Relaxed structures from a DFT study of AsH3 adsorbed on Ir(111), with a quarter layer of O in fcc hollows (2×2)

They can include metastable forms and reference structures, such as a clean host or a free molecule. Learned potentials proposed many of the starting structures, and made any amorphous part.

A slab (AsH3Ir64O4), relaxed in r2SCAN+rVV10 with the first 32 atoms held:
72
Lattice="10.8437 0 0 -5.4218 9.3909 0 0 0 25" pbc="T T F"
Ir 0 1.565 5
Ir 2.711 1.565 5
Ir 5.422 1.565 5
Ir 8.133 1.565 5
Ir -1.355 3.913 5
Ir 1.355 3.913 5
Ir 4.066 3.913 5
Ir 6.777 3.913 5
Ir -2.711 6.261 5
Ir 0 6.261 5
Ir 2.711 6.261 5
Ir 5.422 6.261 5
Ir -4.066 8.608 5
Ir -1.355 8.608 5
Ir 1.355 8.608 5
Ir 4.066 8.608 5
Ir 1.355 0.783 7.213
Ir 4.066 0.783 7.213
Ir 6.777 0.783 7.213
Ir 9.488 0.783 7.213
Ir 0 3.13 7.213
Ir 2.711 3.13 7.213
Ir 5.422 3.13 7.213
Ir 8.133 3.13 7.213
Ir -1.355 5.478 7.213
Ir 1.355 5.478 7.213
Ir 4.066 5.478 7.213
Ir 6.777 5.478 7.213
Ir -2.711 7.826 7.213
Ir 0 7.826 7.213
Ir 2.711 7.826 7.213
Ir 5.422 7.826 7.213
Ir 0.007 0 9.379
Ir 1.354 2.349 9.4
Ir 4.07 2.349 9.382
Ir 6.785 2.348 9.4
Ir -1.352 2.355 9.399
Ir -2.7 4.689 9.392
Ir -0.004 4.689 9.399
Ir 2.715 4.689 9.379
Ir 5.426 4.689 9.383
Ir -4.059 7.043 9.384
Ir -1.351 7.036 9.4
Ir 1.357 7.044 9.382
Ir 4.071 7.041 9.399
Ir -2.71 9.388 9.382
Ir 0.008 9.386 9.379
Ir 2.711 9.389 9.382
Ir 0.063 1.581 11.625
Ir 2.662 1.594 11.634
Ir 5.47 1.591 11.63
Ir 8.068 1.584 11.625
Ir 1.373 3.85 11.625
Ir 6.759 3.843 11.627
Ir 4.068 3.912 11.557
Ir -2.66 6.312 11.627
Ir -0.049 6.308 11.625
Ir 2.771 6.293 11.632
Ir 5.362 6.295 11.632
Ir 4.068 8.54 11.632
Ir -4.065 8.608 11.558
Ir -1.354 8.554 11.63
Ir 1.358 8.607 11.56
Ir -1.354 3.912 11.666
O 9.486 0.773 12.844
O 1.363 5.484 12.844
O 6.771 5.482 12.84
O 4.067 0.782 12.851
As -1.355 3.913 14.042
H -1.357 2.574 14.719
H -2.514 4.584 14.721
H -0.195 4.583 14.719

A slab (AsH3Ir64O4), relaxed in r2SCAN+rVV10 with the first 32 atoms held:
72
Lattice="10.8437 0 0 -5.4218 9.3909 0 0 0 25" pbc="T T F"
Ir 0 1.565 5
Ir 2.711 1.565 5
Ir 5.422 1.565 5
Ir 8.133 1.565 5
Ir -1.355 3.913 5
Ir 1.355 3.913 5
Ir 4.066 3.913 5
Ir 6.777 3.913 5
Ir -2.711 6.261 5
Ir 0 6.261 5
Ir 2.711 6.261 5
Ir 5.422 6.261 5
Ir -4.066 8.608 5
Ir -1.355 8.608 5
Ir 1.355 8.608 5
Ir 4.066 8.608 5
Ir 1.355 0.783 7.213
Ir 4.066 0.783 7.213
Ir 6.777 0.783 7.213
Ir 9.488 0.783 7.213
Ir 0 3.13 7.213
Ir 2.711 3.13 7.213
Ir 5.422 3.13 7.213
Ir 8.133 3.13 7.213
Ir -1.355 5.478 7.213
Ir 1.355 5.478 7.213
Ir 4.066 5.478 7.213
Ir 6.777 5.478 7.213
Ir -2.711 7.826 7.213
Ir 0 7.826 7.213
Ir 2.711 7.826 7.213
Ir 5.422 7.826 7.213
Ir -1.354 2.349 9.382
Ir 1.36 2.345 9.4
Ir 4.074 2.348 9.384
Ir 6.781 2.341 9.4
Ir -2.703 4.691 9.379
Ir 0 4.694 9.382
Ir 2.718 4.695 9.379
Ir 5.423 4.692 9.382
Ir -4.063 7.044 9.382
Ir -1.347 7.043 9.4
Ir 4.065 7.044 9.4
Ir 1.359 7.05 9.399
Ir -5.418 9.385 9.379
Ir -2.707 9.385 9.384
Ir 0.01 9.385 9.393
Ir 2.706 9.384 9.399
Ir 0.06 1.597 11.632
Ir 2.651 1.6 11.632
Ir 5.473 1.616 11.627
Ir 8.084 1.612 11.625
Ir 1.357 3.845 11.632
Ir -1.353 3.912 11.56
Ir 4.068 3.912 11.558
Ir 6.779 3.858 11.63
Ir -2.663 6.287 11.63
Ir -0.065 6.279 11.625
Ir 2.774 6.277 11.625
Ir 5.373 6.289 11.633
Ir -1.374 8.539 11.627
Ir 4.084 8.545 11.625
Ir -4.065 8.607 11.557
Ir 1.357 8.607 11.666
O 4.06 0.786 12.839
O 9.496 0.789 12.844
O 1.354 5.468 12.844
O 6.778 5.478 12.851
As 1.355 8.609 14.042
H 1.357 7.269 14.719
H 0.194 9.276 14.72
H 2.513 9.282 14.718

A slab (AsH3Ir64O4), relaxed in r2SCAN+rVV10 with the first 32 atoms held:
72
Lattice="10.8437 0 0 -5.4218 9.3909 0 0 0 25" pbc="T T F"
Ir 0 1.565 5
Ir 2.711 1.565 5
Ir 5.422 1.565 5
Ir 8.133 1.565 5
Ir -1.355 3.913 5
Ir 1.355 3.913 5
Ir 4.066 3.913 5
Ir 6.777 3.913 5
Ir -2.711 6.261 5
Ir 0 6.261 5
Ir 2.711 6.261 5
Ir 5.422 6.261 5
Ir -4.066 8.608 5
Ir -1.355 8.608 5
Ir 1.355 8.608 5
Ir 4.066 8.608 5
Ir 1.355 0.783 7.213
Ir 4.066 0.783 7.213
Ir 6.777 0.783 7.213
Ir 9.488 0.783 7.213
Ir 0 3.13 7.213
Ir 2.711 3.13 7.213
Ir 5.422 3.13 7.213
Ir 8.133 3.13 7.213
Ir -1.355 5.478 7.213
Ir 1.355 5.478 7.213
Ir 4.066 5.478 7.213
Ir 6.777 5.478 7.213
Ir -2.711 7.826 7.213
Ir 0 7.826 7.213
Ir 2.711 7.826 7.213
Ir 5.422 7.826 7.213
Ir -1.354 2.349 9.382
Ir 1.36 2.345 9.4
Ir 4.074 2.348 9.384
Ir 6.782 2.341 9.4
Ir -2.703 4.691 9.379
Ir 0 4.694 9.382
Ir 2.718 4.695 9.379
Ir 5.423 4.692 9.382
Ir -4.063 7.044 9.382
Ir -1.347 7.043 9.4
Ir 4.065 7.044 9.4
Ir 1.359 7.05 9.399
Ir -5.418 9.385 9.379
Ir -2.707 9.385 9.384
Ir 0.011 9.385 9.393
Ir 2.706 9.384 9.399
Ir 0.06 1.597 11.632
Ir 2.651 1.599 11.632
Ir 5.473 1.616 11.627
Ir 8.084 1.612 11.625
Ir 1.357 3.845 11.632
Ir -1.353 3.911 11.56
Ir 4.068 3.912 11.558
Ir 6.779 3.858 11.63
Ir -2.663 6.287 11.63
Ir -0.065 6.279 11.625
Ir 2.775 6.277 11.625
Ir 5.373 6.289 11.633
Ir -1.374 8.539 11.627
Ir 4.084 8.545 11.624
Ir -4.065 8.607 11.557
Ir 1.357 8.607 11.666
O 4.06 0.786 12.839
O 9.496 0.789 12.844
O 1.354 5.468 12.844
O 6.778 5.478 12.851
As 1.355 8.609 14.042
H 1.346 7.269 14.72
H 0.2 9.286 14.721
H 2.519 9.272 14.719

A slab (AsH3Ir64O4), relaxed in r2SCAN+rVV10 with the first 32 atoms held:
72
Lattice="10.8437 0 0 -5.4218 9.3909 0 0 0 25" pbc="T T F"
Ir 0 1.565 5
Ir 2.711 1.565 5
Ir 5.422 1.565 5
Ir 8.133 1.565 5
Ir -1.355 3.913 5
Ir 1.355 3.913 5
Ir 4.066 3.913 5
Ir 6.777 3.913 5
Ir -2.711 6.261 5
Ir 0 6.261 5
Ir 2.711 6.261 5
Ir 5.422 6.261 5
Ir -4.066 8.608 5
Ir -1.355 8.608 5
Ir 1.355 8.608 5
Ir 4.066 8.608 5
Ir 1.355 0.783 7.213
Ir 4.066 0.783 7.213
Ir 6.777 0.783 7.213
Ir 9.488 0.783 7.213
Ir 0 3.13 7.213
Ir 2.711 3.13 7.213
Ir 5.422 3.13 7.213
Ir 8.133 3.13 7.213
Ir -1.355 5.478 7.213
Ir 1.355 5.478 7.213
Ir 4.066 5.478 7.213
Ir 6.777 5.478 7.213
Ir -2.711 7.826 7.213
Ir 0 7.826 7.213
Ir 2.711 7.826 7.213
Ir 5.422 7.826 7.213
Ir 0.008 0.001 9.377
Ir 8.134 0.001 9.38
Ir 1.353 2.349 9.397
Ir 4.071 2.349 9.379
Ir -1.352 2.356 9.399
Ir 6.789 2.351 9.41
Ir -2.7 4.689 9.395
Ir -0.01 4.686 9.401
Ir 2.713 4.69 9.381
Ir 5.427 4.69 9.38
Ir -4.057 7.043 9.382
Ir -1.352 7.035 9.397
Ir 1.357 7.043 9.383
Ir 4.072 7.042 9.392
Ir -2.71 9.388 9.379
Ir 0.009 9.387 9.377
Ir 8.069 1.548 11.64
Ir 0.062 1.582 11.627
Ir 2.661 1.594 11.632
Ir 5.447 1.58 11.62
Ir 1.37 3.843 11.623
Ir 4.065 3.912 11.558
Ir 6.723 3.86 11.642
Ir -2.658 6.312 11.632
Ir -0.055 6.309 11.622
Ir 2.785 6.303 11.625
Ir 5.365 6.3 11.627
Ir 4.074 8.54 11.626
Ir -4.062 8.609 11.553
Ir -1.352 8.552 11.63
Ir 1.358 8.606 11.56
Ir -1.327 3.927 11.708
H 8.175 3.151 12.633
O 1.384 5.496 12.812
O 6.763 5.518 12.844
O 9.513 0.746 12.851
O 4.056 0.773 12.855
As -1.036 4.103 14.202
H -1.329 2.653 14.582
H -2.453 4.523 14.584

A slab (AsH3Ir64O4), relaxed in rev-vdW-DF2 with the first 32 atoms held:
72
Lattice="10.9141 0 0 -5.4571 9.4519 0 0 0 25.1625" pbc="T T F"
Ir 0 1.575 5.032
Ir 2.729 1.575 5.032
Ir 5.457 1.575 5.032
Ir 8.186 1.575 5.032
Ir -1.364 3.938 5.032
Ir 1.364 3.938 5.032
Ir 4.092 3.938 5.032
Ir 6.821 3.938 5.032
Ir -2.729 6.302 5.032
Ir 0 6.302 5.032
Ir 2.729 6.302 5.032
Ir 5.457 6.302 5.032
Ir -4.092 8.664 5.032
Ir -1.364 8.664 5.032
Ir 1.364 8.664 5.032
Ir 4.092 8.664 5.032
Ir 1.364 0.788 7.26
Ir 4.092 0.788 7.26
Ir 6.821 0.788 7.26
Ir 9.55 0.788 7.26
Ir 0 3.15 7.26
Ir 2.729 3.15 7.26
Ir 5.457 3.15 7.26
Ir 8.186 3.15 7.26
Ir -1.364 5.514 7.26
Ir 1.364 5.514 7.26
Ir 4.092 5.514 7.26
Ir 6.821 5.514 7.26
Ir -2.729 7.877 7.26
Ir 0 7.877 7.26
Ir 2.729 7.877 7.26
Ir 5.457 7.877 7.26
Ir -1.363 2.364 9.443
Ir 4.099 2.363 9.444
Ir -2.723 4.722 9.441
Ir 0 4.726 9.443
Ir 2.735 4.726 9.44
Ir 5.458 4.724 9.443
Ir -4.09 7.089 9.443
Ir -5.454 9.447 9.44
Ir -2.725 9.447 9.444
Ir 1.368 2.361 9.467
Ir 6.824 2.357 9.466
Ir -1.357 7.089 9.466
Ir 1.367 7.097 9.46
Ir 4.092 7.09 9.466
Ir 0.009 9.447 9.454
Ir 2.723 9.446 9.46
Ir -1.362 3.937 11.634
Ir 4.093 3.938 11.632
Ir -4.092 8.663 11.632
Ir 0.055 1.605 11.704
Ir 2.674 1.606 11.705
Ir 5.502 1.624 11.698
Ir 8.142 1.62 11.697
Ir 1.365 3.877 11.704
Ir 6.822 3.888 11.702
Ir -2.684 6.326 11.702
Ir -0.061 6.317 11.697
Ir 2.787 6.314 11.696
Ir 5.411 6.328 11.706
Ir -1.384 8.601 11.698
Ir 4.111 8.607 11.696
Ir 1.365 8.663 11.735
O 4.087 0.791 12.935
O 9.557 0.793 12.938
O 1.363 5.505 12.938
O 6.823 5.513 12.942
As 1.365 8.664 14.139
H 1.366 7.312 14.826
H 0.197 9.34 14.83
H 2.537 9.339 14.825

A slab (AsH3Ir64O4), relaxed in vdW-DF2 with the first 32 atoms held:
72
Lattice="11.2731 0 0 -5.6365 9.7628 0 0 0 25.99" pbc="T T F"
Ir 0 1.627 5.198
Ir 2.818 1.627 5.198
Ir 5.637 1.627 5.198
Ir 8.455 1.627 5.198
Ir -1.409 4.068 5.198
Ir 1.409 4.068 5.198
Ir 4.227 4.068 5.198
Ir 7.045 4.068 5.198
Ir -2.818 6.509 5.198
Ir 0 6.509 5.198
Ir 2.818 6.509 5.198
Ir 5.637 6.509 5.198
Ir -4.227 8.949 5.198
Ir -1.409 8.949 5.198
Ir 1.409 8.949 5.198
Ir 4.227 8.949 5.198
Ir 1.409 0.814 7.499
Ir 4.227 0.814 7.499
Ir 7.045 0.814 7.499
Ir 9.864 0.814 7.499
Ir 0 3.254 7.499
Ir 2.818 3.254 7.499
Ir 5.637 3.254 7.499
Ir 8.455 3.254 7.499
Ir -1.409 5.695 7.499
Ir 1.409 5.695 7.499
Ir 4.227 5.695 7.499
Ir 7.045 5.695 7.499
Ir -2.818 8.136 7.499
Ir 0 8.136 7.499
Ir 2.818 8.136 7.499
Ir 5.637 8.136 7.499
Ir -1.409 2.441 9.744
Ir 4.233 2.439 9.746
Ir -2.811 4.877 9.738
Ir 0 4.883 9.744
Ir 2.825 4.881 9.74
Ir 5.637 4.88 9.742
Ir -4.226 7.322 9.742
Ir -5.633 9.757 9.74
Ir -2.814 9.759 9.746
Ir 1.409 2.441 9.771
Ir 7.046 2.435 9.766
Ir -1.405 7.324 9.766
Ir 1.41 7.331 9.768
Ir 4.222 7.325 9.765
Ir 0.013 9.756 9.759
Ir 2.811 9.757 9.768
Ir -1.405 4.065 12.004
Ir 4.229 4.067 12.002
Ir -4.225 8.948 12.002
Ir 0.096 1.681 12.113
Ir 2.715 1.687 12.112
Ir 5.724 1.705 12.101
Ir 8.364 1.706 12.098
Ir 1.409 3.959 12.113
Ir 7.047 3.982 12.108
Ir -2.743 6.55 12.108
Ir -0.113 6.548 12.098
Ir 2.925 6.544 12.098
Ir 5.554 6.556 12.111
Ir -1.433 8.834 12.101
Ir 4.25 8.839 12.098
Ir 1.412 8.947 12.14
O 4.222 0.816 13.241
O 9.864 0.817 13.247
O 1.406 5.692 13.247
O 7.043 5.696 13.28
As 1.404 8.952 14.63
H 1.402 7.608 15.34
H 0.24 9.626 15.34
H 2.568 9.626 15.339

A slab (AsH3Ir64O4), relaxed in RPBE with the first 32 atoms held:
72
Lattice="10.9911 0 0 -5.4956 9.5186 0 0 0 25.34" pbc="T T F"
Ir 0 1.586 5.068
Ir 2.748 1.586 5.068
Ir 5.496 1.586 5.068
Ir 8.244 1.586 5.068
Ir -1.373 3.966 5.068
Ir 1.373 3.966 5.068
Ir 4.121 3.966 5.068
Ir 6.869 3.966 5.068
Ir -2.748 6.346 5.068
Ir 0 6.346 5.068
Ir 2.748 6.346 5.068
Ir 5.496 6.346 5.068
Ir -4.121 8.725 5.068
Ir -1.373 8.725 5.068
Ir 1.373 8.725 5.068
Ir 4.121 8.725 5.068
Ir 1.373 0.794 7.311
Ir 4.121 0.794 7.311
Ir 6.869 0.794 7.311
Ir 9.617 0.794 7.311
Ir 0 3.173 7.311
Ir 2.748 3.173 7.311
Ir 5.496 3.173 7.311
Ir 8.244 3.173 7.311
Ir -1.373 5.553 7.311
Ir 1.373 5.553 7.311
Ir 4.121 5.553 7.311
Ir 6.869 5.553 7.311
Ir -2.748 7.932 7.311
Ir 0 7.932 7.311
Ir 2.748 7.932 7.311
Ir 5.496 7.932 7.311
Ir -1.373 2.381 9.506
Ir 1.378 2.377 9.529
Ir 4.128 2.38 9.507
Ir 6.873 2.372 9.533
Ir -2.742 4.756 9.502
Ir 0 4.759 9.506
Ir 2.754 4.76 9.503
Ir 5.496 4.757 9.505
Ir -4.119 7.139 9.505
Ir -1.366 7.139 9.533
Ir 1.376 7.149 9.527
Ir 4.12 7.14 9.533
Ir -5.493 9.513 9.503
Ir -2.744 9.513 9.507
Ir 0.011 9.512 9.519
Ir 2.74 9.511 9.527
Ir -1.373 3.965 11.708
Ir 4.122 3.966 11.706
Ir -4.121 8.724 11.706
Ir 0.057 1.618 11.784
Ir 2.689 1.62 11.785
Ir 5.54 1.636 11.779
Ir 8.2 1.632 11.777
Ir 1.374 3.901 11.784
Ir 6.87 3.917 11.784
Ir -2.704 6.37 11.784
Ir -0.062 6.361 11.777
Ir 2.807 6.359 11.777
Ir 5.45 6.372 11.788
Ir -1.395 8.662 11.779
Ir 1.374 8.725 11.847
Ir 4.14 8.668 11.777
O 4.107 0.802 13.024
O 9.631 0.803 13.028
O 1.372 5.535 13.028
O 6.87 5.552 13.037
As 1.369 8.728 14.273
H 1.369 7.388 14.982
H 0.208 9.4 14.979
H 2.53 9.398 14.981
